Relaxed structures from a DFT study of B substituting for Si at the Σ5 (310)[001] symmetric tilt grain boundary in fluorite CoSi2

They can include metastable forms and reference structures, such as a clean host or a free molecule. Learned potentials proposed many of the starting structures, and made any amorphous part.

A periodic cell (1 B, 58 Co and 115 Si atoms), relaxed in r2SCAN with the first 30 atoms held:
174
Lattice="10.6311 0 0 0 8.4046 0 0 0 24.8159" pbc="T T T"
Co 2.725 0.786 0.029
Si 3.656 7.072 0.006
Co 8.019 0.847 0.064
Si 0.061 6.964 0.959
Si 1.296 2.67 1.147
Si 9.299 2.707 1.142
Si 6.72 2.503 1.173
Si 3.938 2.69 1.153
Co 5.468 6.508 1.215
Co 7.831 4.404 1.833
Si 4.041 0.046 1.969
Si 6.635 0.032 1.978
Si 9.235 0.237 1.963
Si 1.421 0.259 1.953
Co 2.629 4.325 1.968
Co 8.079 4.057 22.852
Si 1.355 8.123 22.975
Si 9.35 8.109 22.986
Si 1.401 2.174 23.518
Si 9.254 2.189 23.509
Co 5.449 6.568 23.541
Si 6.733 2.352 23.583
Si 3.936 2.537 23.591
Co 0.077 6.292 23.7
Co 10.608 3.738 24.37
Si 6.377 4.64 24.621
Co 4.04 4.792 24.641
Si 8.87 5.306 24.746
Si 1.798 5.151 24.792
Si 7.248 7.15 24.793
Co 5.32 1.781 2.726
Co 10.619 1.856 2.809
Si 1.378 6.01 2.815
Si 9.272 6.005 2.779
Si 3.981 5.975 2.873
Si 6.707 6.031 2.996
Si 9.27 3.552 3.604
Co 2.671 7.734 3.634
Si 1.358 3.515 3.68
Si 3.995 3.484 3.676
Si 6.638 3.49 3.656
Co 8.037 7.743 3.683
Co 10.629 5.217 4.441
Si 1.351 1.016 4.494
Si 4.02 0.999 4.505
Si 6.659 1 4.501
Co 5.328 5.172 4.544
Si 9.372 0.999 4.551
Co 8.012 2.68 5.31
Si 1.348 6.891 5.325
Si 4.015 6.895 5.328
Co 2.682 2.666 5.385
Si 6.678 6.889 5.367
Si 9.379 6.929 5.363
Co 0.115 0.192 6.25
Co 5.346 0.166 6.202
Si 1.359 4.41 6.156
Si 3.983 4.384 6.191
Si 6.73 4.38 6.167
Si 9.356 4.364 6.169
Si 6.702 1.85 7.03
Si 9.342 1.865 7.034
Co 2.673 6.119 7.031
Co 8.055 6.068 7.02
Si 4.037 1.849 7.059
Si 1.443 1.842 7.151
Co 5.392 3.574 7.811
Co 0.076 3.549 7.857
Si 6.699 7.705 7.859
Si 4.047 7.753 7.909
Si 9.353 7.765 7.871
Si 1.437 7.816 7.984
Si 4.013 5.243 8.638
Co 8.01 0.995 8.749
Si 6.746 5.189 8.671
Si 1.345 5.272 8.696
Si 9.382 5.252 8.699
Co 2.871 1.01 9.027
Si 4.025 2.899 9.397
Si 9.356 2.702 9.489
Si 1.345 2.713 9.599
Si 6.665 2.747 9.593
Co 5.349 6.811 9.589
Co 0.027 7.042 9.611
B 4.431 0.067 9.952
Si 6.655 0.08 10.321
Co 2.712 4.407 10.351
Co 8.107 4.369 10.371
Si 9.298 0.29 10.56
Si 1.305 0.268 10.684
Co 5.055 1.676 10.922
Si 9.16 6.253 11.117
Si 6.625 5.865 11.166
Si 1.262 5.998 11.162
Si 3.874 6.159 11.174
Co 10.563 2.082 11.335
Si 3.522 0.617 11.979
Si 1.553 3.489 12.149
Si 4.095 3.692 12.145
Co 10.242 4.636 12.137
Co 6.435 3.545 12.157
Si 8.656 3.058 12.263
Si 6.773 1.294 12.383
Co 7.788 7.63 12.425
Co 2.439 7.318 12.636
Si 10.565 1.414 13.387
Co 4.875 1.806 13.447
Si 6.56 5.637 13.526
Si 1.153 5.597 13.603
Si 3.821 5.769 13.595
Si 9.121 5.843 13.605
Co 2.686 3.87 14.166
Co 7.934 4.009 14.294
Si 6.475 8.29 14.345
Si 1.289 8.106 14.438
Si 9.127 8.174 14.365
Si 3.85 8.276 14.367
Si 6.495 2.393 15.144
Co 5.233 6.555 15.118
Si 1.286 2.339 15.204
Si 9.185 2.368 15.217
Co 10.525 6.52 15.264
Si 3.872 2.33 15.357
Co 7.839 0.675 16.009
Si 1.301 4.823 16.02
Si 3.914 4.845 16.019
Si 6.582 4.869 16.042
Co 2.567 0.626 16.1
Si 9.187 4.829 16.054
Co 5.254 3.203 16.907
Co 10.576 3.168 16.851
Si 1.248 7.353 16.926
Si 3.95 7.377 16.9
Si 6.547 7.376 16.883
Si 9.201 7.415 16.912
Si 6.578 1.521 17.741
Si 9.217 1.501 17.709
Co 2.62 5.687 17.706
Co 7.888 5.716 17.732
Si 1.264 1.503 17.753
Si 3.938 1.492 17.761
Si 1.284 4.008 18.546
Si 9.239 4.019 18.538
Si 3.949 4.034 18.606
Si 6.581 4.036 18.586
Co 5.269 8.224 18.602
Co 10.564 8.238 18.572
Co 2.616 2.34 19.422
Co 7.924 2.355 19.426
Si 3.938 6.538 19.444
Si 9.245 6.549 19.409
Si 1.303 6.554 19.415
Si 6.618 6.565 19.465
Si 1.31 0.64 20.236
Si 9.267 0.687 20.236
Co 10.577 4.853 20.205
Si 3.977 0.7 20.301
Si 6.597 0.685 20.274
Co 5.278 4.865 20.319
Si 1.254 3.151 21.064
Si 3.89 3.222 21.101
Si 6.672 3.232 21.116
Si 9.298 3.153 21.077
Co 2.645 7.42 21.16
Co 7.999 7.448 21.16
Si 1.292 5.725 21.836
Si 6.702 5.687 21.889
Si 9.318 5.724 21.915
Co 10.62 1.362 21.958
Co 5.3 1.618 22.035
Si 3.951 5.653 22.053
Co 2.445 4.038 22.774
Si 4.015 8.3 22.772
Si 6.648 8.319 22.754

A slab (1 B, 58 Co and 115 Si atoms, net moment 0.4 μB), relaxed in r2SCAN with the first 30 atoms held:
174
Lattice="10.6311 0 0 0 8.4046 0 0 0 37.41" pbc="T T F"
Co 8.067 4.074 16.045
Si 1.344 8.139 16.164
Si 9.346 8.125 16.172
Si 1.404 2.187 16.713
Si 9.239 2.201 16.705
Co 5.44 6.574 16.734
Si 6.723 2.365 16.77
Si 3.931 2.54 16.78
Co 0.066 6.302 16.896
Co 10.599 3.744 17.556
Si 6.369 4.648 17.812
Co 4.032 4.795 17.834
Si 8.862 5.316 17.937
Co 2.718 0.79 18.036
Si 1.79 5.16 17.973
Si 3.649 7.077 18.015
Si 7.239 7.159 17.986
Co 8.003 0.861 18.071
Si 0.05 6.97 18.975
Si 9.291 2.719 19.149
Si 6.713 2.516 19.182
Si 1.285 2.681 19.154
Si 3.923 2.696 19.159
Co 5.461 6.512 19.225
Co 7.825 4.416 19.842
Si 6.624 0.042 19.986
Si 4.031 0.055 19.976
Si 9.226 0.244 19.969
Si 1.411 0.268 19.961
Co 2.617 4.339 19.97
Si 10.624 1.451 6.503
Co 5.287 1.533 6.808
Si 9.371 5.75 6.824
Si 1.227 5.724 6.862
Si 3.936 5.681 6.882
Co 2.614 4.083 7.545
Co 7.977 4.1 7.561
Si 1.392 8.197 7.587
Si 9.22 8.179 7.566
Si 3.966 8.306 7.597
Si 6.633 8.349 7.654
Co 5.323 6.604 8.299
Si 1.301 2.383 8.418
Si 3.968 2.435 8.4
Si 6.643 2.421 8.401
Si 9.284 2.43 8.397
Co 0 6.636 8.541
Si 3.979 4.898 9.248
Si 6.645 4.932 9.205
Si 9.268 4.924 9.246
Co 2.662 0.711 9.265
Co 7.988 0.727 9.274
Si 1.341 4.91 9.27
Co 5.308 3.253 10.104
Co 10.616 3.25 10.077
Si 4.024 7.426 10.056
Si 6.633 7.428 10.065
Si 1.349 7.46 10.143
Si 9.289 7.467 10.154
Si 1.318 1.562 10.93
Si 3.994 1.557 10.922
Si 6.642 1.575 10.928
Si 9.314 1.562 10.945
Co 2.695 5.77 10.935
Co 7.941 5.765 10.937
Si 1.345 4.071 11.759
Si 3.99 4.077 11.795
Si 6.628 4.087 11.775
Si 9.278 4.07 11.752
Co 0.015 8.284 11.821
Co 5.321 8.269 11.762
Co 2.665 2.381 12.605
Co 7.961 2.402 12.62
Si 1.354 6.592 12.634
Si 9.294 6.6 12.62
Si 3.992 6.599 12.668
Si 6.652 6.604 12.656
Si 9.287 0.722 13.434
Co 10.615 4.896 13.412
Si 1.37 0.692 13.461
Si 4.014 0.725 13.472
Si 6.625 0.729 13.463
Co 5.31 4.905 13.507
Si 1.278 3.176 14.248
Si 9.323 3.198 14.279
Si 3.928 3.255 14.291
Si 6.683 3.259 14.304
Co 8.012 7.484 14.348
Co 2.679 7.458 14.373
Si 6.72 5.722 15.085
Si 9.321 5.747 15.105
Si 1.323 5.762 15.053
Co 10.624 1.397 15.156
Co 5.31 1.635 15.222
Si 3.959 5.67 15.24
Si 6.65 8.33 15.946
Co 2.46 4.046 15.96
Si 4.025 8.332 15.983
Co 5.301 1.791 20.726
Co 10.598 1.863 20.809
Si 1.346 6.004 20.825
Si 9.247 6.014 20.788
Si 3.965 5.977 20.877
Si 6.681 6.024 21.011
Si 9.233 3.547 21.614
Co 2.643 7.738 21.636
Si 1.33 3.516 21.68
Si 3.966 3.48 21.686
Si 6.605 3.494 21.654
Co 7.999 7.741 21.686
Si 1.297 1.002 22.501
Si 3.986 0.999 22.494
Si 6.618 0.993 22.508
Si 9.31 1.015 22.533
Co 10.581 5.207 22.453
Co 5.307 5.162 22.564
Co 7.949 2.689 23.313
Si 1.286 6.89 23.298
Si 3.978 6.876 23.305
Co 2.642 2.64 23.391
Si 6.648 6.881 23.387
Si 9.301 6.898 23.379
Si 1.286 4.359 24.142
Co 0.004 0.171 24.214
Co 5.289 0.153 24.188
Si 3.97 4.321 24.193
Si 6.654 4.356 24.225
Si 9.287 4.364 24.174
Co 2.627 6.045 24.945
Si 6.634 1.833 25.016
Si 9.263 1.846 25.029
Si 1.333 1.827 25.092
Si 3.958 1.809 25.081
Co 7.991 6.06 25.081
Si 1.351 7.739 25.832
Si 3.952 7.731 25.838
Co 5.322 3.491 25.899
Co 10.611 3.524 25.872
Si 6.612 7.708 25.872
Si 9.306 7.768 25.925
Si 1.278 5.249 26.625
Si 3.962 5.187 26.591
Co 7.905 1.005 26.743
Si 6.655 5.18 26.705
Si 9.333 5.256 26.735
Co 2.669 0.905 26.955
Si 9.23 2.713 27.498
Si 3.915 2.755 27.502
Co 5.172 6.84 27.543
Si 1.269 2.737 27.577
Co 0.123 7.022 27.622
Si 6.563 2.73 27.705
B 4.293 0.137 28.008
Si 6.516 0.147 28.329
Co 2.624 4.482 28.266
Si 9.184 0.284 28.534
Co 8.049 4.426 28.456
Co 2.698 7.12 28.453
Si 1.065 0.452 28.562
Si 6.576 6.021 29.11
Si 9.274 6.235 29.14
Co 4.959 1.626 29.188
Co 10.413 2.109 29.329
Si 4.221 5.672 29.308
Si 1.051 5.761 29.281
Si 3.173 0.453 29.771
Si 3.824 3.394 30.033
Si 1.458 3.467 30.056
Co 6.26 3.578 30.055
Co 7.757 7.67 30.058
Si 8.482 2.91 30.213
Co 10.078 4.496 30.355
Si 6.7 1.231 30.587
Si 7.889 5.25 30.952

A slab (58 Co and 116 Si atoms, net moment 0.6 μB), relaxed in r2SCAN with the first 30 atoms held:
174
Lattice="10.6311 0 0 0 8.4046 0 0 0 37.41" pbc="T T F"
Co 8.067 4.074 16.045
Si 1.344 8.139 16.164
Si 9.346 8.125 16.172
Si 1.404 2.187 16.713
Si 9.239 2.201 16.705
Co 5.44 6.574 16.734
Si 6.723 2.365 16.77
Si 3.931 2.54 16.78
Co 0.066 6.302 16.896
Co 10.599 3.744 17.556
Si 6.369 4.648 17.812
Co 4.032 4.795 17.834
Si 8.862 5.316 17.937
Co 2.718 0.79 18.036
Si 1.79 5.16 17.973
Si 3.649 7.077 18.015
Si 7.239 7.159 17.986
Co 8.003 0.861 18.071
Si 0.05 6.97 18.975
Si 9.291 2.719 19.149
Si 6.713 2.516 19.182
Si 1.285 2.681 19.154
Si 3.923 2.696 19.159
Co 5.461 6.512 19.225
Co 7.825 4.416 19.842
Si 6.624 0.042 19.986
Si 4.031 0.055 19.976
Si 9.226 0.244 19.969
Si 1.411 0.268 19.961
Co 2.617 4.339 19.97
Si 10.623 1.451 6.502
Co 5.287 1.533 6.808
Si 9.37 5.75 6.824
Si 1.227 5.724 6.862
Si 3.936 5.681 6.882
Co 2.613 4.084 7.545
Co 7.977 4.1 7.561
Si 1.393 8.198 7.587
Si 9.219 8.18 7.566
Si 3.965 8.306 7.596
Si 6.633 8.349 7.654
Co 5.323 6.604 8.299
Si 1.3 2.383 8.418
Si 3.968 2.435 8.399
Si 6.642 2.421 8.401
Si 9.284 2.43 8.397
Co -0.001 6.637 8.54
Si 3.979 4.898 9.248
Si 6.645 4.932 9.205
Si 9.268 4.924 9.246
Co 2.662 0.712 9.265
Co 7.988 0.727 9.275
Si 1.341 4.91 9.271
Co 5.308 3.253 10.104
Co 10.616 3.251 10.077
Si 4.024 7.426 10.056
Si 6.633 7.428 10.064
Si 1.349 7.46 10.143
Si 9.289 7.468 10.153
Si 1.318 1.562 10.93
Si 3.994 1.557 10.922
Si 6.642 1.575 10.929
Si 9.314 1.562 10.945
Co 2.695 5.77 10.935
Co 7.941 5.765 10.936
Si 1.345 4.071 11.759
Si 3.99 4.078 11.795
Si 6.628 4.087 11.775
Si 9.277 4.071 11.752
Co 0.015 8.284 11.82
Co 5.321 8.269 11.762
Co 2.665 2.381 12.605
Co 7.961 2.402 12.621
Si 1.354 6.593 12.634
Si 9.294 6.6 12.62
Si 3.992 6.599 12.668
Si 6.652 6.604 12.656
Si 9.287 0.722 13.434
Co 10.615 4.896 13.412
Si 1.37 0.693 13.461
Si 4.013 0.726 13.472
Si 6.625 0.729 13.463
Co 5.309 4.905 13.507
Si 1.278 3.176 14.248
Si 9.323 3.198 14.279
Si 3.927 3.255 14.291
Si 6.683 3.259 14.304
Co 8.012 7.484 14.347
Co 2.678 7.458 14.372
Si 6.72 5.722 15.085
Si 9.321 5.747 15.105
Si 1.323 5.762 15.053
Co 10.624 1.396 15.156
Co 5.31 1.635 15.222
Si 3.959 5.67 15.24
Si 6.65 8.329 15.946
Co 2.459 4.046 15.961
Si 4.025 8.331 15.982
Co 5.305 1.789 20.723
Co 10.592 1.863 20.81
Si 1.344 6.006 20.83
Si 9.248 6.013 20.793
Si 3.968 5.977 20.884
Si 6.672 6.018 21.018
Si 9.228 3.545 21.621
Co 2.643 7.729 21.641
Si 1.314 3.532 21.657
Si 3.983 3.492 21.666
Si 6.605 3.494 21.659
Co 7.995 7.734 21.681
Si 1.293 0.996 22.5
Si 3.984 1.002 22.491
Si 6.623 0.992 22.508
Si 9.296 1.014 22.523
Co 10.578 5.206 22.46
Co 5.306 5.16 22.58
Co 2.64 2.677 23.32
Co 7.945 2.69 23.325
Si 1.296 6.882 23.327
Si 3.969 6.872 23.327
Si 6.653 6.876 23.397
Si 9.278 6.88 23.382
Co 5.301 0.149 24.178
Co 10.599 0.147 24.193
Si 3.97 4.325 24.221
Si 1.291 4.365 24.158
Si 6.648 4.353 24.244
Si 9.276 4.367 24.176
Si 6.64 1.822 25.044
Si 9.257 1.835 25.036
Si 1.263 1.868 24.964
Si 3.99 1.856 24.995
Co 2.627 6.037 25.006
Co 7.983 6.054 25.11
Si 3.937 7.735 25.805
Si 1.327 7.76 25.847
Co 5.332 3.492 25.932
Co 10.598 3.534 25.874
Si 6.585 7.706 25.903
Si 9.337 7.733 25.947
Co 2.589 1.11 26.642
Si 1.315 5.206 26.683
Si 3.961 5.181 26.659
Si 6.661 5.169 26.733
Co 7.93 0.965 26.753
Si 9.334 5.225 26.751
Si 9.267 2.66 27.512
Si 1.283 2.744 27.579
Si 3.949 2.718 27.579
Co 5.187 6.848 27.611
Si 6.571 2.694 27.731
Co 0.163 6.939 27.663
Si 3.966 0.257 28.118
Si 6.627 0.14 28.42
Co 2.66 4.459 28.401
Si 9.27 0.198 28.502
Si 1.29 0.361 28.453
Co 8.062 4.342 28.474
Si 6.667 6.014 29.1
Si 9.323 6.13 29.152
Co 2.768 7.067 29.198
Co 10.492 1.985 29.291
Co 5.121 1.654 29.397
Si 4.379 5.527 29.403
Si 1.044 5.683 29.433
Si 1.449 3.341 30.093
Si 3.82 3.278 30.1
Co 6.123 3.89 30.071
Co 7.885 7.572 30.109
Si 8.465 2.823 30.195
Co 10.067 4.354 30.365
Si 3.787 0.12 30.484
Si 6.858 1.106 30.727
Si 7.946 5.212 30.982

A slab (1 B, 58 Co and 115 Si atoms, net moment 1.7 μB), relaxed in r2SCAN with the first 30 atoms held:
174
Lattice="10.6311 0 0 0 8.4046 0 0 0 37.41" pbc="T T F"
Co 8.067 4.074 16.045
Si 1.344 8.139 16.164
Si 9.346 8.125 16.172
Si 1.404 2.187 16.713
Si 9.239 2.201 16.705
Co 5.44 6.574 16.734
Si 6.723 2.365 16.77
Si 3.931 2.54 16.78
Co 0.066 6.302 16.896
Co 10.599 3.744 17.556
Si 6.369 4.648 17.812
Co 4.032 4.795 17.834
Si 8.862 5.316 17.937
Co 2.718 0.79 18.036
Si 1.79 5.16 17.973
Si 3.649 7.077 18.015
Si 7.239 7.159 17.986
Co 8.003 0.861 18.071
Si 0.05 6.97 18.975
Si 9.291 2.719 19.149
Si 6.713 2.516 19.182
Si 1.285 2.681 19.154
Si 3.923 2.696 19.159
Co 5.461 6.512 19.225
Co 7.825 4.416 19.842
Si 6.624 0.042 19.986
Si 4.031 0.055 19.976
Si 9.226 0.244 19.969
Si 1.411 0.268 19.961
Co 2.617 4.339 19.97
Si 1.942 7.849 6.644
Si 1.277 5.59 6.787
Co 5.276 1.607 6.861
Si 4.228 5.335 6.916
Si 9.476 5.935 6.89
B 0.676 0.567 7.583
Co 2.637 4.014 7.605
Si 4.062 8.235 7.556
Si 9.388 8.289 7.649
Co 8.046 4.279 7.67
Si 6.571 8.383 7.655
Si 1.214 2.391 8.347
Co 5.367 6.569 8.315
Si 6.649 2.514 8.391
Si 3.885 2.328 8.454
Si 9.176 2.579 8.526
Co 0.406 6.959 8.478
Co 2.343 0.452 8.994
Co 8.007 0.76 9.194
Si 3.985 4.872 9.309
Si 6.617 4.91 9.299
Si 1.394 4.966 9.266
Si 9.41 5.108 9.259
Co 0.006 3.318 10.05
Si 4.007 7.408 10.013
Co 5.255 3.174 10.129
Si 6.665 7.449 10.061
Si 9.339 7.502 10.11
Si 1.385 7.402 10.369
Si 3.893 1.469 10.839
Si 1.303 1.577 10.866
Si 6.665 1.553 10.916
Si 9.315 1.593 10.947
Co 8 5.806 10.93
Co 2.723 5.759 10.986
Co 5.289 8.276 11.714
Si 3.997 4.048 11.823
Si 1.346 4.079 11.775
Si 6.642 4.1 11.753
Si 9.29 4.087 11.757
Co 0.004 8.313 11.826
Co 2.646 2.342 12.556
Co 7.962 2.409 12.605
Si 6.654 6.614 12.636
Si 9.307 6.617 12.644
Si 1.351 6.585 12.697
Si 4.009 6.604 12.693
Si 6.613 0.729 13.439
Co 10.618 4.894 13.433
Si 1.363 0.684 13.48
Si 4.013 0.722 13.469
Si 9.275 0.732 13.459
Co 5.322 4.902 13.491
Si 1.286 3.16 14.237
Si 3.924 3.235 14.268
Si 9.318 3.199 14.28
Si 6.688 3.259 14.305
Co 7.996 7.486 14.341
Co 2.686 7.457 14.385
Si 6.718 5.721 15.082
Si 9.311 5.749 15.111
Si 1.331 5.76 15.081
Co 10.627 1.4 15.163
Co 5.313 1.635 15.215
Si 3.97 5.666 15.238
Co 2.472 4.036 15.944
Si 6.644 8.331 15.944
Si 4.029 8.337 15.989
Co 5.304 1.787 20.725
Co 10.595 1.866 20.808
Si 1.344 6.005 20.832
Si 9.252 6.011 20.798
Si 3.96 5.982 20.881
Si 6.672 6.018 21.014
Si 9.229 3.546 21.624
Co 2.646 7.728 21.644
Si 1.321 3.53 21.663
Si 3.978 3.489 21.665
Si 6.601 3.498 21.659
Co 7.99 7.737 21.681
Si 1.309 1.005 22.491
Si 3.985 0.998 22.503
Si 6.614 0.993 22.511
Si 9.291 1.024 22.508
Co 10.588 5.204 22.468
Co 5.29 5.163 22.566
Co 2.65 2.677 23.328
Co 7.937 2.69 23.323
Si 1.319 6.87 23.339
Si 3.961 6.874 23.354
Si 6.623 6.886 23.379
Si 9.28 6.878 23.367
Co 5.294 0.155 24.202
Co 10.616 0.16 24.159
Si 3.959 4.335 24.221
Si 6.621 4.341 24.232
Si 1.303 4.363 24.171
Si 9.282 4.357 24.179
Si 1.31 1.843 24.989
Si 9.273 1.843 25.01
Si 3.982 1.857 25.027
Si 6.615 1.855 25.036
Co 7.934 6.032 25.048
Co 2.648 6.025 25.055
Si 1.357 7.763 25.808
Si 9.239 7.758 25.817
Co 5.295 3.548 25.937
Co 10.622 3.509 25.879
Si 3.973 7.72 25.892
Si 6.587 7.699 25.916
Co 2.644 1.033 26.689
Co 7.926 0.999 26.708
Si 1.308 5.205 26.722
Si 9.295 5.205 26.677
Si 3.903 5.183 26.776
Si 6.67 5.194 26.771
Co 10.626 6.972 27.404
Si 9.303 2.639 27.535
Si 1.286 2.661 27.563
Si 3.955 2.695 27.564
Si 6.65 2.716 27.612
Co 5.243 6.834 27.667
Si 1.265 0.212 28.345
Si 6.637 0.119 28.397
Si 3.932 0.202 28.386
Si 9.239 0.173 28.42
Co 8.121 4.363 28.448
Co 2.524 4.35 28.565
Si 9.394 6.152 29.03
Si 1.229 6.142 29.167
Co 5.304 1.801 29.271
Co 10.579 1.847 29.3
Si 6.543 5.895 29.252
Si 3.789 6.162 29.254
Si 4.199 3.629 29.944
Co 2.515 7.828 30.049
Si 8.759 2.903 30.14
Co 10.582 4.328 30.05
Co 7.923 7.54 30.076
Si 1.772 2.872 30.151
Co 6.561 3.64 30.223
Si 6.992 1.158 30.643
Si 3.635 1.241 30.691
Si 8.255 5.233 30.916

A slab (58 Co and 116 Si atoms, net moment 1.5 μB), relaxed in r2SCAN with the first 30 atoms held:
174
Lattice="10.6311 0 0 0 8.4046 0 0 0 37.41" pbc="T T F"
Co 8.067 4.074 16.045
Si 1.344 8.139 16.164
Si 9.346 8.125 16.172
Si 1.404 2.187 16.713
Si 9.239 2.201 16.705
Co 5.44 6.574 16.734
Si 6.723 2.365 16.77
Si 3.931 2.54 16.78
Co 0.066 6.302 16.896
Co 10.599 3.744 17.556
Si 6.369 4.648 17.812
Co 4.032 4.795 17.834
Si 8.862 5.316 17.937
Co 2.718 0.79 18.036
Si 1.79 5.16 17.973
Si 3.649 7.077 18.015
Si 7.239 7.159 17.986
Co 8.003 0.861 18.071
Si 0.05 6.97 18.975
Si 9.291 2.719 19.149
Si 6.713 2.516 19.182
Si 1.285 2.681 19.154
Si 3.923 2.696 19.159
Co 5.461 6.512 19.225
Co 7.825 4.416 19.842
Si 6.624 0.042 19.986
Si 4.031 0.055 19.976
Si 9.226 0.244 19.969
Si 1.411 0.268 19.961
Co 2.617 4.339 19.97
Si 1.235 5.505 6.754
Si 9.436 5.703 6.835
Si 1.956 7.726 6.807
Co 5.3 1.597 6.862
Si 4.326 5.284 6.918
Si 0.316 0.845 7.042
Si 9.037 8.024 7.451
Co 2.682 4.026 7.589
Si 4.091 8.246 7.567
Si 6.625 8.365 7.641
Co 7.99 4.166 7.659
Co 5.378 6.554 8.324
Si 6.648 2.442 8.434
Co 0.21 6.855 8.419
Si 3.942 2.357 8.455
Si 1.277 2.477 8.454
Si 9.195 2.542 8.558
Co 2.426 0.562 9.036
Si 1.375 4.982 9.248
Co 8.012 0.734 9.273
Si 3.989 4.873 9.316
Si 6.632 4.891 9.306
Si 9.359 5.061 9.258
Si 4.001 7.416 10.006
Co 5.266 3.173 10.149
Co 0.001 3.338 10.091
Si 6.652 7.433 10.074
Si 9.325 7.471 10.11
Si 1.358 7.402 10.248
Si 3.884 1.472 10.838
Si 6.662 1.548 10.942
Si 1.305 1.577 10.884
Co 7.984 5.79 10.944
Si 9.326 1.589 10.96
Co 2.711 5.77 10.963
Co 5.279 8.273 11.72
Si 1.354 4.088 11.784
Si 3.987 4.062 11.82
Si 6.636 4.092 11.77
Si 9.282 4.085 11.78
Co 0.017 8.3 11.803
Co 2.651 2.351 12.568
Co 7.964 2.404 12.623
Si 6.647 6.614 12.642
Si 9.308 6.617 12.635
Si 1.351 6.593 12.662
Si 4 6.598 12.685
Si 6.61 0.725 13.445
Si 9.286 0.723 13.448
Co 10.62 4.901 13.44
Si 1.362 0.684 13.47
Si 4.009 0.723 13.47
Co 5.315 4.903 13.5
Si 1.286 3.164 14.241
Si 3.922 3.239 14.275
Si 9.323 3.198 14.285
Si 6.684 3.259 14.309
Co 7.999 7.486 14.341
Co 2.683 7.458 14.378
Si 6.719 5.722 15.084
Si 1.333 5.766 15.073
Si 9.31 5.751 15.113
Co 10.628 1.397 15.16
Co 5.311 1.633 15.218
Si 3.965 5.669 15.239
Si 6.646 8.33 15.945
Co 2.468 4.039 15.95
Si 4.027 8.334 15.986
Co 5.304 1.787 20.725
Co 10.595 1.866 20.807
Si 1.343 6.005 20.832
Si 9.252 6.011 20.798
Si 3.96 5.982 20.88
Si 6.672 6.018 21.014
Si 9.229 3.546 21.624
Co 2.646 7.728 21.644
Si 1.321 3.53 21.663
Si 3.978 3.489 21.665
Si 6.601 3.498 21.659
Co 7.99 7.737 21.681
Si 1.309 1.005 22.491
Si 3.985 0.998 22.503
Si 6.614 0.993 22.511
Si 9.291 1.024 22.508
Co 10.588 5.203 22.469
Co 5.29 5.163 22.565
Co 2.651 2.677 23.328
Co 7.937 2.69 23.322
Si 1.318 6.87 23.339
Si 3.961 6.874 23.354
Si 6.623 6.886 23.379
Si 9.28 6.878 23.367
Co 5.294 0.155 24.202
Co 10.616 0.16 24.159
Si 3.959 4.335 24.22
Si 6.622 4.341 24.231
Si 1.303 4.363 24.171
Si 9.282 4.357 24.18
Si 1.31 1.843 24.989
Si 9.273 1.843 25.01
Si 3.982 1.857 25.027
Si 6.615 1.854 25.036
Co 7.934 6.032 25.048
Co 2.648 6.025 25.054
Si 1.357 7.763 25.808
Si 9.239 7.758 25.817
Co 5.295 3.548 25.936
Co 10.622 3.508 25.879
Si 3.974 7.72 25.892
Si 6.587 7.699 25.916
Co 2.644 1.032 26.689
Co 7.925 0.999 26.708
Si 1.308 5.205 26.722
Si 9.295 5.204 26.677
Si 3.903 5.183 26.776
Si 6.67 5.194 26.771
Co 10.626 6.971 27.404
Si 9.303 2.638 27.535
Si 1.286 2.66 27.563
Si 3.956 2.695 27.563
Si 6.65 2.716 27.612
Co 5.243 6.834 27.667
Si 1.266 0.211 28.345
Si 6.637 0.119 28.397
Si 3.932 0.202 28.386
Si 9.239 0.172 28.419
Co 8.12 4.363 28.449
Co 2.525 4.35 28.564
Si 9.394 6.152 29.03
Si 1.229 6.141 29.167
Co 5.305 1.802 29.271
Co 10.579 1.845 29.3
Si 6.543 5.895 29.251
Si 3.79 6.162 29.254
Si 4.199 3.629 29.944
Co 10.58 4.327 30.05
Co 2.516 7.827 30.049
Si 8.759 2.902 30.14
Co 7.923 7.54 30.076
Si 1.772 2.873 30.15
Co 6.561 3.64 30.224
Si 6.991 1.158 30.644
Si 3.635 1.241 30.692
Si 8.255 5.232 30.916
